Relaxed structures from a DFT study of cyclo[C(CH2CH3)(SiCl2)CHCHCHCH] adsorbed on Ni/Si-terminated NiSi(111)

They can include metastable forms and reference structures, such as a clean host or a free molecule. Learned potentials proposed many of the starting structures, and made any amorphous part.

A slab (C7Cl2H9Ni56Si65), relaxed in rev-vdW-DF2 with the first 68 atoms held:
139
Lattice="12.7812 0 0 -2.3901 12.0786 0 0 0 27.5" pbc="T T F"
Si 12.391 1.375 6
Si 5.402 4.395 6
Si 11.195 7.415 6
Si 4.207 10.434 6
Ni 7.761 0.351 6.214
Ni 0.773 3.371 6.214
Ni 6.566 6.391 6.214
Ni -0.422 9.41 6.214
Si 2.795 2.331 6.349
Si 8.588 5.351 6.349
Si 1.6 8.37 6.349
Si 7.393 11.39 6.349
Si 8.068 2.721 6.425
Si 1.08 5.741 6.425
Si 6.873 8.76 6.425
Si -0.115 11.78 6.425
Ni 10.09 1.681 6.56
Ni 3.102 4.701 6.56
Ni 8.895 7.721 6.56
Ni 1.907 10.74 6.56
Si 5.46 0.657 6.774
Si 11.253 3.677 6.774
Si 4.265 6.697 6.774
Si 10.058 9.716 6.774
Ni 4.741 2.824 7.511
Ni 10.534 5.844 7.511
Ni 3.546 8.863 7.511
Ni 9.339 11.883 7.511
Ni 1.213 1.257 7.78
Ni 7.007 4.277 7.78
Ni 0.018 7.296 7.78
Ni 5.811 10.316 7.78
Si 7.483 0.404 8.517
Si 0.494 3.424 8.517
Si 6.288 6.443 8.517
Si -0.701 9.463 8.517
Ni 8.646 2.4 8.731
Ni 1.658 5.42 8.731
Ni 7.451 8.439 8.731
Ni 0.463 11.459 8.731
Si 10.668 1.36 8.866
Si 3.16 1.75 8.942
Si 3.68 4.379 8.866
Si 8.953 4.77 8.942
Si 9.473 7.399 8.866
Si 1.965 7.789 8.942
Si 2.485 10.419 8.866
Si 7.758 10.809 8.942
Ni 5.182 0.71 9.077
Ni 10.975 3.73 9.077
Ni 3.987 6.749 9.077
Ni 9.78 9.769 9.077
Si 6.345 2.706 9.291
Si -0.643 5.725 9.291
Si 5.15 8.745 9.291
Si -1.838 11.765 9.291
Ni -0.167 1.853 10.028
Ni 5.627 4.873 10.028
Ni -1.362 7.892 10.028
Ni 4.432 10.912 10.028
Ni 9.087 0.286 10.296
Ni 2.099 3.305 10.296
Ni 7.892 6.325 10.296
Ni 0.903 9.345 10.296
Si 8.368 2.453 11.033
Si 1.38 5.472 11.033
Si 7.173 8.492 11.033
Si 0.185 11.512 11.033
Ni 3.736 1.42 11.233
Ni 9.516 4.436 11.225
Ni 8.343 10.503 11.213
Ni 2.529 7.476 11.254
Si 5.745 0.358 11.443
Si 11.527 3.377 11.422
Si 4.529 6.399 11.416
Si 10.347 9.429 11.409
Si 2.827 9.855 11.448
Si 11.02 0.787 11.492
Ni 6.047 2.719 11.535
Si 4.031 3.781 11.48
Si 9.82 6.812 11.486
Ni -0.941 5.757 11.571
Ni 4.872 8.799 11.603
Ni -2.136 11.812 11.589
Si 6.062 10.776 11.729
Si 1.454 1.722 11.793
Si 7.228 4.742 11.764
Si 0.229 7.769 11.797
Ni 6.483 6.912 12.51
Ni -0.505 9.958 12.544
Ni 0.686 3.903 12.55
Ni 7.628 0.876 12.705
Ni 8.748 8.395 12.837
Ni 9.905 2.33 12.869
Ni 2.939 5.312 12.855
Ni 1.793 11.381 12.915
Si 3.439 1.341 13.643
Si 9.19 4.416 13.611
Si 2.144 7.337 13.649
Ni 3.253 9.43 13.64
Si 8.012 10.445 13.602
Ni 11.434 0.459 13.744
Ni 4.573 3.44 13.708
Ni 10.3 6.514 13.718
Si 6.677 2.55 13.867
Si -0.556 5.363 13.939
Si 5.098 8.205 13.904
Ni 5.655 10.413 13.9
Ni 1.034 1.596 13.974
Si 11.868 2.824 14.01
Ni 6.86 4.763 13.952
Ni -0.179 7.647 13.992
Si 10.684 8.898 14.034
Si -1.785 11.405 13.958
Si 4.868 5.808 14.055
Si 2.319 3.486 14.226
Si 8.09 6.636 14.225
Si 1.079 9.55 14.236
Si 3.756 11.716 14.155
Si 9.197 0.52 14.331
C 6.27 0.26 16.045
C 6.418 1.754 16.109
Si 5.748 10.166 16.105
C 8.6 0.885 16.209
C 7.749 2.099 16.214
H 5.587 2.442 16.26
H 8.124 3.118 16.315
H 2.983 11.967 16.567
C 5.217 11.878 16.744
H 9.525 0.988 16.797
Cl 7.706 9.744 16.793
Cl 4.57 8.773 17.159
C 5.003 11.982 18.275
H 6.997 0.913 18.489
H 4.2 11.276 18.543
H 9.464 0.282 18.9
H 6.546 10.682 19.13
C 6.215 11.727 19.17
H 5.956 11.957 20.213

A slab (C7Cl2H9Ni56Si65), relaxed in rev-vdW-DF2 with the first 68 atoms held:
139
Lattice="12.7812 0 0 -2.3901 12.0786 0 0 0 27.5" pbc="T T F"
Si 12.391 1.375 6
Si 5.402 4.395 6
Si 11.195 7.415 6
Si 4.207 10.434 6
Ni 7.761 0.351 6.214
Ni 0.773 3.371 6.214
Ni 6.566 6.391 6.214
Ni -0.422 9.41 6.214
Si 2.795 2.331 6.349
Si 8.588 5.351 6.349
Si 1.6 8.37 6.349
Si 7.393 11.39 6.349
Si 8.068 2.721 6.425
Si 1.08 5.741 6.425
Si 6.873 8.76 6.425
Si -0.115 11.78 6.425
Ni 10.09 1.681 6.56
Ni 3.102 4.701 6.56
Ni 8.895 7.721 6.56
Ni 1.907 10.74 6.56
Si 5.46 0.657 6.774
Si 11.253 3.677 6.774
Si 4.265 6.697 6.774
Si 10.058 9.716 6.774
Ni 4.741 2.824 7.511
Ni 10.534 5.844 7.511
Ni 3.546 8.863 7.511
Ni 9.339 11.883 7.511
Ni 1.213 1.257 7.78
Ni 7.007 4.277 7.78
Ni 0.018 7.296 7.78
Ni 5.811 10.316 7.78
Si 7.483 0.404 8.517
Si 0.494 3.424 8.517
Si 6.288 6.443 8.517
Si -0.701 9.463 8.517
Ni 8.646 2.4 8.731
Ni 1.658 5.42 8.731
Ni 7.451 8.439 8.731
Ni 0.463 11.459 8.731
Si 10.668 1.36 8.866
Si 3.16 1.75 8.942
Si 3.68 4.379 8.866
Si 8.953 4.77 8.942
Si 9.473 7.399 8.866
Si 1.965 7.789 8.942
Si 2.485 10.419 8.866
Si 7.758 10.809 8.942
Ni 5.182 0.71 9.077
Ni 10.975 3.73 9.077
Ni 3.987 6.749 9.077
Ni 9.78 9.769 9.077
Si 6.345 2.706 9.291
Si -0.643 5.725 9.291
Si 5.15 8.745 9.291
Si -1.838 11.765 9.291
Ni -0.167 1.853 10.028
Ni 5.627 4.873 10.028
Ni -1.362 7.892 10.028
Ni 4.432 10.912 10.028
Ni 9.087 0.286 10.296
Ni 2.099 3.305 10.296
Ni 7.892 6.325 10.296
Ni 0.903 9.345 10.296
Si 8.368 2.453 11.033
Si 1.38 5.472 11.033
Si 7.173 8.492 11.033
Si 0.185 11.512 11.033
Ni 3.722 1.425 11.23
Ni 8.331 10.486 11.206
Ni 9.515 4.482 11.311
Si 9.839 6.842 11.349
Ni 2.536 7.484 11.254
Si 5.746 0.371 11.412
Si 11.521 3.368 11.425
Si 4.576 6.42 11.437
Si 10.361 9.443 11.416
Si 11.019 0.763 11.511
Si 4.024 3.8 11.489
Ni -0.922 5.74 11.538
Si 2.844 9.852 11.469
Ni 6.043 2.742 11.565
Ni 4.867 8.79 11.591
Ni -2.126 11.794 11.565
Si 1.438 1.723 11.801
Si 7.205 4.749 11.807
Si 0.237 7.759 11.799
Si 6.045 10.79 11.794
Ni 0.705 3.905 12.528
Ni 7.685 0.899 12.552
Ni 6.51 6.952 12.632
Ni 8.758 8.358 12.734
Ni -0.588 9.957 12.72
Ni 1.755 11.424 12.846
Ni 9.921 2.322 12.878
Ni 2.955 5.375 12.857
Ni 10.317 6.363 13.465
Si 3.418 1.398 13.636
Si 2.213 7.418 13.637
Si 8.038 10.404 13.588
Ni 11.518 0.46 13.749
Ni 4.535 3.507 13.717
Si 9.13 4.371 13.692
Ni 3.315 9.528 13.702
Si 6.492 2.407 13.928
Si -0.533 5.338 13.889
Si -1.642 11.564 13.912
Ni 1.067 1.718 14.006
Si 11.872 2.851 14.026
Ni 6.856 4.701 14.02
Si 4.906 5.883 14.038
Ni -0.163 7.649 14.047
Si 5.27 8.428 13.967
Ni 5.65 10.689 13.982
Si 3.711 11.919 14.012
Si 2.322 3.595 14.24
Si 10.508 8.614 14.18
Si 1.119 9.623 14.197
Si 9.289 0.497 14.26
Si 8.208 6.712 14.295
C 9.749 8.574 16.003
C 8.595 7.501 16.052
Si -0.288 7.904 16.22
H 9.354 9.581 16.211
H 7.643 7.935 16.418
Cl 0.755 10.037 16.439
C 9.131 6.462 16.983
C 10.791 8.156 17.09
H 8.588 5.539 17.199
Cl 0.966 6.848 17.515
C 10.325 6.782 17.505
H -1.612 10.131 17.901
H 10.889 6.162 18.204
C 10.875 9.14 18.283
H 8.746 9.625 18.434
H -1.099 8.812 18.961
C 9.569 9.266 19.07
H 9.264 8.303 19.503
H 9.69 9.987 19.892

A slab (C7Cl2H9Ni56Si65), relaxed in rev-vdW-DF2 with the first 68 atoms held:
139
Lattice="12.7812 0 0 -2.3901 12.0786 0 0 0 27.5" pbc="T T F"
Si 12.391 1.375 6
Si 5.402 4.395 6
Si 11.195 7.415 6
Si 4.207 10.434 6
Ni 7.761 0.351 6.214
Ni 0.773 3.371 6.214
Ni 6.566 6.391 6.214
Ni -0.422 9.41 6.214
Si 2.795 2.331 6.349
Si 8.588 5.351 6.349
Si 1.6 8.37 6.349
Si 7.393 11.39 6.349
Si 8.068 2.721 6.425
Si 1.08 5.741 6.425
Si 6.873 8.76 6.425
Si -0.115 11.78 6.425
Ni 10.09 1.681 6.56
Ni 3.102 4.701 6.56
Ni 8.895 7.721 6.56
Ni 1.907 10.74 6.56
Si 5.46 0.657 6.774
Si 11.253 3.677 6.774
Si 4.265 6.697 6.774
Si 10.058 9.716 6.774
Ni 4.741 2.824 7.511
Ni 10.534 5.844 7.511
Ni 3.546 8.863 7.511
Ni 9.339 11.883 7.511
Ni 1.213 1.257 7.78
Ni 7.007 4.277 7.78
Ni 0.018 7.296 7.78
Ni 5.811 10.316 7.78
Si 7.483 0.404 8.517
Si 0.494 3.424 8.517
Si 6.288 6.443 8.517
Si -0.701 9.463 8.517
Ni 8.646 2.4 8.731
Ni 1.658 5.42 8.731
Ni 7.451 8.439 8.731
Ni 0.463 11.459 8.731
Si 10.668 1.36 8.866
Si 3.16 1.75 8.942
Si 3.68 4.379 8.866
Si 8.953 4.77 8.942
Si 9.473 7.399 8.866
Si 1.965 7.789 8.942
Si 2.485 10.419 8.866
Si 7.758 10.809 8.942
Ni 5.182 0.71 9.077
Ni 10.975 3.73 9.077
Ni 3.987 6.749 9.077
Ni 9.78 9.769 9.077
Si 6.345 2.706 9.291
Si -0.643 5.725 9.291
Si 5.15 8.745 9.291
Si -1.838 11.765 9.291
Ni -0.167 1.853 10.028
Ni 5.627 4.873 10.028
Ni -1.362 7.892 10.028
Ni 4.432 10.912 10.028
Ni 9.087 0.286 10.296
Ni 2.099 3.305 10.296
Ni 7.892 6.325 10.296
Ni 0.903 9.345 10.296
Si 8.368 2.453 11.033
Si 1.38 5.472 11.033
Si 7.173 8.492 11.033
Si 0.185 11.512 11.033
Ni 3.741 1.427 11.239
Ni 9.525 4.438 11.224
Ni 8.319 10.505 11.233
Ni 2.537 7.472 11.262
Si 5.754 0.381 11.394
Si 11.539 3.381 11.421
Si 4.535 6.383 11.425
Si 10.328 9.428 11.411
Si 2.845 9.84 11.412
Si 11.017 0.785 11.487
Si 4.052 3.766 11.498
Si 9.814 6.819 11.491
Ni 6.085 2.734 11.586
Ni -0.942 5.759 11.572
Ni 4.863 8.77 11.567
Ni -2.135 11.81 11.593
Si 1.458 1.717 11.789
Si 7.237 4.755 11.765
Si 0.237 7.76 11.791
Si 6.034 10.78 11.786
Ni 6.473 6.939 12.524
Ni -0.513 9.936 12.526
Ni 7.647 0.899 12.641
Ni 0.703 3.893 12.55
Ni 1.732 11.327 12.829
Ni 9.911 2.343 12.85
Ni 2.955 5.293 12.856
Ni 8.732 8.408 12.85
Si 3.504 1.329 13.646
Si 9.179 4.409 13.613
Ni 3.259 9.403 13.599
Si 7.994 10.474 13.627
Ni 11.454 0.469 13.733
Ni 4.617 3.417 13.742
Ni 10.287 6.508 13.722
Si 2.15 7.306 13.657
Ni 6.844 4.741 13.929
Si -0.58 5.336 13.938
Si 5.169 8.297 13.907
Si 3.678 11.736 13.888
Ni 1.069 1.577 13.975
Si 11.894 2.812 14.014
Ni -0.182 7.617 13.98
Si 10.689 8.888 14.034
Ni 5.633 10.591 14.033
Si -1.788 11.383 13.957
Si 6.729 2.472 14.103
Si 4.873 5.83 14.054
Si 2.358 3.463 14.211
Si 8.076 6.617 14.218
Si 1.073 9.513 14.213
Si 9.22 0.613 14.332
C 7.354 2.061 15.933
C 8.634 1.187 16.087
Si 5.994 10.376 16.239
H 7.503 3.08 16.335
H 9.46 1.802 16.476
C 6.312 1.328 16.704
Cl 7.85 9.454 16.723
H 5.283 1.684 16.786
C 8.276 0.039 17.101
C 6.804 0.247 17.334
Cl 4.669 9.108 17.285
H 8.676 11.842 17.613
H 3.836 11.67 17.986
H 10.734 1.453 18.058
C 10.553 0.406 18.342
C 9.058 0.096 18.446
H 6.521 11.218 18.975
H 8.58 0.866 19.077
H 11.033 0.252 19.319

A slab (C7Cl2H9Ni56Si65), relaxed in rev-vdW-DF2 with the first 68 atoms held:
139
Lattice="12.7812 0 0 -2.3901 12.0786 0 0 0 27.5" pbc="T T F"
Si 12.391 1.375 6
Si 5.402 4.395 6
Si 11.195 7.415 6
Si 4.207 10.434 6
Ni 7.761 0.351 6.214
Ni 0.773 3.371 6.214
Ni 6.566 6.391 6.214
Ni -0.422 9.41 6.214
Si 2.795 2.331 6.349
Si 8.588 5.351 6.349
Si 1.6 8.37 6.349
Si 7.393 11.39 6.349
Si 8.068 2.721 6.425
Si 1.08 5.741 6.425
Si 6.873 8.76 6.425
Si -0.115 11.78 6.425
Ni 10.09 1.681 6.56
Ni 3.102 4.701 6.56
Ni 8.895 7.721 6.56
Ni 1.907 10.74 6.56
Si 5.46 0.657 6.774
Si 11.253 3.677 6.774
Si 4.265 6.697 6.774
Si 10.058 9.716 6.774
Ni 4.741 2.824 7.511
Ni 10.534 5.844 7.511
Ni 3.546 8.863 7.511
Ni 9.339 11.883 7.511
Ni 1.213 1.257 7.78
Ni 7.007 4.277 7.78
Ni 0.018 7.296 7.78
Ni 5.811 10.316 7.78
Si 7.483 0.404 8.517
Si 0.494 3.424 8.517
Si 6.288 6.443 8.517
Si -0.701 9.463 8.517
Ni 8.646 2.4 8.731
Ni 1.658 5.42 8.731
Ni 7.451 8.439 8.731
Ni 0.463 11.459 8.731
Si 10.668 1.36 8.866
Si 3.16 1.75 8.942
Si 3.68 4.379 8.866
Si 8.953 4.77 8.942
Si 9.473 7.399 8.866
Si 1.965 7.789 8.942
Si 2.485 10.419 8.866
Si 7.758 10.809 8.942
Ni 5.182 0.71 9.077
Ni 10.975 3.73 9.077
Ni 3.987 6.749 9.077
Ni 9.78 9.769 9.077
Si 6.345 2.706 9.291
Si -0.643 5.725 9.291
Si 5.15 8.745 9.291
Si -1.838 11.765 9.291
Ni -0.167 1.853 10.028
Ni 5.627 4.873 10.028
Ni -1.362 7.892 10.028
Ni 4.432 10.912 10.028
Ni 9.087 0.286 10.296
Ni 2.099 3.305 10.296
Ni 7.892 6.325 10.296
Ni 0.903 9.345 10.296
Si 8.368 2.453 11.033
Si 1.38 5.472 11.033
Si 7.173 8.492 11.033
Si 0.185 11.512 11.033
Ni 3.722 1.424 11.23
Ni 8.331 10.486 11.205
Ni 9.515 4.482 11.313
Si 9.839 6.842 11.348
Ni 2.536 7.484 11.253
Si 5.745 0.37 11.412
Si 11.521 3.368 11.426
Si 4.577 6.42 11.438
Si 10.361 9.443 11.416
Si 11.02 0.763 11.51
Si 4.024 3.8 11.489
Ni -0.922 5.74 11.537
Si 2.844 9.852 11.47
Ni 6.043 2.742 11.565
Ni 4.867 8.79 11.591
Ni -2.126 11.794 11.565
Si 1.438 1.723 11.801
Si 7.205 4.749 11.808
Si 0.237 7.758 11.797
Si 6.045 10.79 11.793
Ni 0.705 3.905 12.529
Ni 7.685 0.899 12.552
Ni 6.511 6.951 12.633
Ni 8.757 8.356 12.733
Ni -0.589 9.958 12.722
Ni 1.754 11.423 12.848
Ni 9.921 2.321 12.878
Ni 2.956 5.375 12.857
Ni 10.316 6.36 13.463
Si 3.418 1.399 13.637
Si 2.212 7.416 13.636
Si 8.037 10.403 13.587
Ni 11.519 0.459 13.749
Ni 4.536 3.508 13.717
Si 9.13 4.368 13.694
Ni 3.315 9.527 13.702
Si 6.493 2.407 13.928
Si -0.531 5.34 13.886
Si -1.639 11.568 13.912
Ni 1.067 1.72 14.007
Si 11.871 2.851 14.026
Ni 6.856 4.702 14.022
Si 4.907 5.883 14.038
Ni -0.166 7.651 14.042
Si 5.27 8.428 13.967
Ni 5.649 10.689 13.981
Si 3.711 11.919 14.013
Si 2.324 3.596 14.241
Si 10.512 8.613 14.172
Si 1.12 9.617 14.196
Si 9.29 0.496 14.259
Si 8.211 6.709 14.3
C 9.755 8.581 15.99
C 8.593 7.518 16.05
Si -0.291 7.901 16.219
H 9.362 9.59 16.196
H 7.642 7.969 16.392
Cl 0.772 10.009 16.457
C 9.109 6.5 17.014
C 10.789 8.178 17.094
H 8.555 5.588 17.249
Cl 0.969 6.751 17.428
C 10.302 6.82 17.54
H -1.734 10.205 17.819
H 10.854 6.201 18.249
C 10.793 9.218 18.242
H 9.747 9.293 18.592
H -0.018 8.9 19.152
C -1.081 8.914 19.432
H -1.318 7.941 19.885
H -1.209 9.683 20.207
